Relaxed structures: YSiTe3

One point defect at a time was put into a sheet of YSiTe3: Si vacancy; Si-on-Te antisite; Y vacancy. The perfect cell has 40 atoms. Its lattice was held, and the atoms relaxed.

A sheet of YSiTe3, relaxed in r2SCAN:
40
Lattice="14.603 0 0 -7.3015 12.6466 0 0 0 16.9098" pbc="T T F"
Te 4.902 0 6.528
Te 12.203 0 6.528
Te 1.2 2.078 6.528
Te 8.501 2.078 6.528
Te -2.451 4.245 6.528
Te 4.851 4.245 6.528
Te 1.251 6.323 6.528
Te 8.553 6.323 6.528
Te -2.451 8.401 6.528
Te 4.851 8.401 6.528
Te -6.102 10.569 6.528
Te 1.2 10.569 6.528
Si 0 0 7.304
Si 7.302 0 7.304
Si -3.651 6.323 7.304
Si 3.651 6.323 7.304
Y 3.651 2.108 8.455
Y 10.952 2.108 8.455
Y 0 4.216 8.455
Y 7.302 4.216 8.455
Y 0 8.431 8.455
Y 7.301 8.431 8.455
Y -3.651 10.539 8.455
Y 3.651 10.539 8.455
Si 0 0 9.606
Si 7.302 0 9.606
Si -3.651 6.323 9.606
Si 3.651 6.323 9.606
Te 2.4 0 10.382
Te 9.701 0 10.382
Te -1.2 2.078 10.382
Te 6.102 2.078 10.382
Te 2.451 4.245 10.382
Te 9.752 4.245 10.382
Te -1.251 6.323 10.382
Te 6.05 6.323 10.382
Te -4.851 8.401 10.382
Te 2.451 8.401 10.382
Te -1.2 10.569 10.382
Te 6.102 10.569 10.382

A sheet of YSiTe3, relaxed in PBEsol:
40
Lattice="14.3562 0 0 -7.1781 12.4328 0 0 0 16.9098" pbc="T T F"
Te 4.785 0 6.52
Te 11.963 0 6.52
Te 1.196 2.072 6.52
Te 8.375 2.072 6.52
Te -2.393 4.144 6.52
Te 4.785 4.144 6.52
Te 1.196 6.216 6.52
Te 8.374 6.216 6.52
Te -2.393 8.289 6.52
Te 4.785 8.289 6.52
Te -5.982 10.361 6.52
Te 1.196 10.361 6.52
Si 0 0 7.304
Si 7.178 0 7.304
Si -3.589 6.216 7.304
Si 3.589 6.216 7.304
Y 3.589 2.072 8.455
Y 10.767 2.072 8.455
Y 0 4.144 8.455
Y 7.178 4.144 8.455
Y 0 8.289 8.455
Y 7.178 8.289 8.455
Y -3.589 10.361 8.455
Y 3.589 10.361 8.455
Si 0 0 9.605
Si 7.178 0 9.605
Si -3.589 6.216 9.605
Si 3.589 6.216 9.605
Te 2.393 0 10.39
Te 9.571 0 10.39
Te -1.196 2.072 10.39
Te 5.982 2.072 10.39
Te 2.393 4.144 10.39
Te 9.571 4.144 10.39
Te -1.196 6.216 10.39
Te 5.982 6.216 10.39
Te -4.785 8.289 10.39
Te 2.393 8.289 10.39
Te -1.196 10.361 10.39
Te 5.982 10.361 10.39

A neutral Si vacancy in a sheet of YSiTe3, 40-atom cell, relaxed in r2SCAN:
39
Lattice="14.603 0 0 -7.3015 12.6466 0 0 0 16.9098" pbc="T T F"
Te 4.896 0 6.536
Te -2.448 4.24 6.536
Te 4.853 8.406 6.536
Te 8.49 2.08 6.578
Te 4.858 4.254 6.578
Te 1.255 6.334 6.578
Te 8.557 6.312 6.578
Te -2.444 8.392 6.578
Te 1.188 10.567 6.578
Te 12.361 0 6.744
Te 1.121 1.941 6.744
Te -6.181 10.705 6.744
Si 7.281 0 7.356
Si -3.641 6.306 7.356
Si 3.661 6.341 7.356
Si 0 0 8.097
Y 3.644 2.1 8.494
Y 10.962 2.105 8.494
Y -0.003 4.206 8.494
Y 7.302 4.216 8.521
Y 0 8.431 8.521
Y 7.299 8.441 8.494
Y -3.658 10.546 8.494
Y 3.661 10.541 8.494
Si 7.29 0 9.662
Si -3.645 6.314 9.662
Si 3.656 6.333 9.662
Te 2.178 0 10.127
Te -1.089 1.886 10.127
Te 6.212 10.76 10.127
Te 9.693 0 10.44
Te 2.455 4.252 10.44
Te -4.847 8.394 10.44
Te 6.075 2.073 10.456
Te 9.77 4.225 10.456
Te -1.243 6.298 10.456
Te 6.059 6.349 10.456
Te 2.469 8.422 10.456
Te -1.226 10.574 10.456

A neutral Si vacancy in a sheet of YSiTe3, 40-atom cell, relaxed in PBEsol:
39
Lattice="14.3562 0 0 -7.1781 12.4328 0 0 0 16.9098" pbc="T T F"
Te 4.769 0 6.521
Te -2.385 4.13 6.521
Te 4.794 8.303 6.521
Te 8.358 2.077 6.571
Te 4.798 4.156 6.571
Te 1.201 6.233 6.571
Te 8.379 6.2 6.571
Te -2.38 8.276 6.571
Te 1.18 10.356 6.571
Te 12.152 0 6.737
Te 1.102 1.909 6.737
Te -6.076 10.524 6.737
Si 7.151 0 7.356
Si -3.575 6.193 7.356
Si 3.603 6.24 7.356
Si 0 0 8.199
Y 3.572 2.067 8.484
Y 10.781 2.06 8.484
Y 0.004 4.127 8.484
Y 7.178 4.144 8.532
Y 0 8.289 8.532
Y 7.182 8.306 8.484
Y -3.606 10.366 8.484
Y 3.602 10.373 8.484
Si 7.162 0 9.662
Si -3.581 6.202 9.662
Si 3.597 6.231 9.662
Te 2.118 0 10.126
Te -1.059 1.834 10.126
Te 6.119 10.599 10.126
Te 9.564 0 10.446
Te 2.396 4.15 10.446
Te -4.782 8.283 10.446
Te 5.943 2.067 10.463
Te 9.595 4.114 10.463
Te -1.182 6.18 10.463
Te 5.996 6.252 10.463
Te 2.417 8.319 10.463
Te -1.235 10.366 10.463

A neutral Si-on-Te antisite in a sheet of YSiTe3, 40-atom cell, spin-polarized, relaxed in r2SCAN:
40
Lattice="14.603 0 0 -7.3015 12.6466 0 0 0 16.9098" pbc="T T F"
Te 4.932 0.02 6.515
Te 12.198 0.016 6.544
Te 1.189 2.09 6.544
Te 8.556 2.09 6.533
Te 4.843 4.233 6.514
Te 1.214 6.282 6.533
Te 8.535 6.328 6.488
Te -2.446 8.419 6.488
Te 4.818 8.385 6.515
Te -6.11 10.583 6.509
Te 1.215 10.569 6.514
Si -2.498 4.327 6.878
Si -3.648 6.319 7.221
Si -0.004 0.007 7.312
Si 7.335 0.007 7.293
Si 3.628 6.298 7.293
Y 7.313 4.221 8.43
Y -0.011 8.424 8.43
Y 7.297 8.43 8.423
Y -3.648 10.543 8.423
Y 3.66 2.101 8.45
Y 10.974 2.081 8.525
Y 0.012 4.183 8.525
Y 3.652 10.527 8.45
Si -3.671 6.358 9.531
Si 7.311 0.001 9.595
Si 3.645 6.316 9.595
Si -7.292 12.63 9.615
Te -1.182 2.048 10.439
Te 6.117 2.083 10.367
Te 2.476 4.23 10.406
Te 9.749 4.279 10.356
Te -1.278 6.343 10.356
Te 6.049 6.324 10.356
Te -4.866 8.428 10.354
Te 2.439 8.391 10.367
Te 6.105 10.549 10.373
Te -1.2 10.57 10.356
Te -4.887 12.634 10.373
Te 2.4 12.618 10.406

A neutral Si-on-Te antisite in a sheet of YSiTe3, 40-atom cell, spin-polarized, relaxed in PBEsol:
40
Lattice="14.3562 0 0 -7.1781 12.4328 0 0 0 16.9098" pbc="T T F"
Te 4.826 0.025 6.504
Te 11.953 0.026 6.544
Te 1.179 2.094 6.544
Te 8.448 2.085 6.521
Te 4.777 4.127 6.499
Te 1.148 6.159 6.521
Te 8.347 6.227 6.462
Te -2.388 8.317 6.462
Te 4.743 8.266 6.504
Te -5.995 10.384 6.495
Te 1.215 10.359 6.499
Si -2.442 4.23 6.972
Si -3.594 6.226 7.195
Si -0.007 0.013 7.319
Si 7.224 0.009 7.289
Si 3.559 6.181 7.289
Y 3.6 2.063 8.448
Y 7.194 4.15 8.418
Y -0.013 8.278 8.418
Y 7.172 8.291 8.413
Y 3.591 10.346 8.448
Y -3.588 10.368 8.413
Y 10.779 2.031 8.553
Y 0.03 4.114 8.553
Si -3.611 6.254 9.509
Si 3.584 6.205 9.592
Si -7.168 12.415 9.622
Si 0.012 12.431 9.592
Te -4.804 8.32 10.349
Te 6.004 2.08 10.368
Te 2.439 4.122 10.433
Te 9.56 4.19 10.362
Te -1.23 6.249 10.362
Te 5.984 6.217 10.354
Te 2.375 8.273 10.368
Te 5.984 10.336 10.38
Te -1.198 10.359 10.354
Te -4.765 12.418 10.38
Te 2.389 12.381 10.433
Te -1.176 2.037 10.46

A neutral Y vacancy in a sheet of YSiTe3, 40-atom cell, spin-polarized, relaxed in r2SCAN:
39
Lattice="14.603 0 0 -7.3015 12.6466 0 0 0 16.9098" pbc="T T F"
Te 4.888 0.041 6.541
Te 12.197 0.008 6.528
Te 1.163 2.107 6.46
Te 8.544 2.07 6.541
Te 4.846 4.236 6.528
Te -2.408 4.262 6.46
Te 1.245 6.277 6.46
Te 8.574 6.312 6.546
Te -2.441 8.403 6.528
Te 4.83 8.389 6.546
Te 1.171 10.536 6.541
Te -6.102 10.592 6.546
Si 0 0.049 7.299
Si 7.302 0 7.304
Si -3.608 6.298 7.299
Si 3.608 6.299 7.299
Y 3.547 2.168 8.455
Y 11.056 2.168 8.455
Y 7.302 4.188 8.455
Y 0 8.311 8.455
Y 7.301 8.431 8.455
Y -3.627 10.552 8.455
Y 3.627 10.552 8.455
Si 0 0.049 9.61
Si 7.302 0 9.606
Si -3.608 6.299 9.61
Si 3.608 6.298 9.61
Te 2.406 0.008 10.382
Te 9.715 0.041 10.369
Te -1.163 2.107 10.45
Te 6.059 2.07 10.369
Te 9.757 4.236 10.382
Te 2.408 4.262 10.45
Te -1.245 6.277 10.45
Te 6.029 6.312 10.364
Te -4.83 8.389 10.364
Te 2.441 8.403 10.382
Te -1.171 10.536 10.369
Te 6.102 10.592 10.364

A neutral Y vacancy in a sheet of YSiTe3, 40-atom cell, spin-polarized, relaxed in PBEsol (doubtful):
39
Lattice="14.3562 0 0 -7.1781 12.4328 0 0 0 16.9098" pbc="T T F"
Te 11.958 0.005 6.519
Te 4.768 0.058 6.535
Te 8.434 2.058 6.535
Te 1.112 2.169 6.497
Te 4.784 4.137 6.519
Te -2.267 4.169 6.497
Te 1.155 6.095 6.497
Te 8.4 6.196 6.543
Te -2.386 8.291 6.519
Te 4.755 8.277 6.543
Te 1.155 10.317 6.535
Te -5.977 10.393 6.543
Si 7.178 0 7.304
Si 0.008 0.068 7.3
Si -3.534 6.176 7.3
Si 3.526 6.189 7.3
Y 3.452 2.151 8.455
Y 10.904 2.151 8.455
Y 7.178 4.104 8.455
Y 0 8.131 8.455
Y 7.178 8.289 8.455
Y -3.554 10.381 8.455
Y 3.554 10.381 8.455
Si 7.178 0 9.606
Si -0.008 0.068 9.609
Si -3.526 6.189 9.609
Si 3.534 6.176 9.609
Te 2.398 0.005 10.391
Te 9.588 0.058 10.375
Te 5.923 2.058 10.375
Te -1.112 2.169 10.413
Te 9.572 4.137 10.391
Te 2.267 4.169 10.413
Te -1.155 6.095 10.413
Te 5.957 6.196 10.367
Te -4.755 8.277 10.367
Te 2.386 8.291 10.391
Te -1.155 10.317 10.375
Te 5.977 10.393 10.367
